Relaxed surfaces of Ba2Ta2O7 (Immm)

Miller indices refer to the conventional cell with roughly a = 4.0 Å, b = 8.0 Å, c = 20.3 Å. A slab's termination, or an adsorbate's site, needn't be the most stable one. Unless it was free, the lattice is the bulk crystal's, which may come from another functional.

A (001) slab (12 Ba, 42 O and 12 Ta atoms), relaxed in r2SCAN+rVV10 with the first 24 atoms held:
66
Lattice="4.0119 0 0 0 7.9282 0 0 0 45.6035" pbc="T T F"
Ba 2.006 0 17.335
Ba 0 3.964 18.084
O 2.006 2.256 18.814
O 2.006 5.673 18.814
O 2.006 0 20.628
Ta 2.006 1.991 20.644
Ta 2.006 5.937 20.644
O 0 2.005 20.808
O 0 5.924 20.808
O 2.006 3.964 20.95
Ba 0 0 22.802
O 2.006 1.884 22.802
Ba 0 3.964 22.802
O 2.006 6.044 22.802
O 2.006 3.964 24.653
O 0 2.005 24.796
O 0 5.924 24.796
O 2.006 0 24.975
Ta 2.006 1.991 24.96
Ta 2.006 5.937 24.96
O 2.006 2.256 26.789
O 2.006 5.673 26.789
Ba 0 3.964 27.519
Ba 2.006 0 28.269
Ba 2.006 0 8.385
O 0 1.693 8.624
O 0 6.236 8.624
Ta 0 2.01 10.438
Ta 0 5.918 10.438
O 2.006 1.926 10.589
O 0 3.964 10.56
O 2.006 6.002 10.589
O 0 0 10.722
Ba 2.006 0 12.613
O 0 2.058 12.614
Ba 2.006 3.964 12.632
O 0 5.871 12.614
O 0 0 14.481
O 2.006 1.961 14.603
O 2.006 5.967 14.603
Ta 0 1.972 14.771
O 0 3.964 14.777
Ta 0 5.957 14.771
O 0 1.717 16.602
O 0 6.211 16.602
O 0 1.717 29.001
O 0 6.211 29.001
Ta 0 1.972 30.833
O 0 3.964 30.827
Ta 0 5.957 30.833
O 2.006 1.961 31
O 2.006 5.967 31
O 0 0 31.122
Ba 2.006 0 32.99
O 0 2.058 32.989
Ba 2.006 3.964 32.971
O 0 5.871 32.989
O 0 0 34.882
O 2.006 1.926 35.015
O 0 3.964 35.043
O 2.006 6.002 35.015
Ta 0 2.01 35.165
Ta 0 5.918 35.165
O 0 1.693 36.98
O 0 6.236 36.98
Ba 2.006 0 37.218
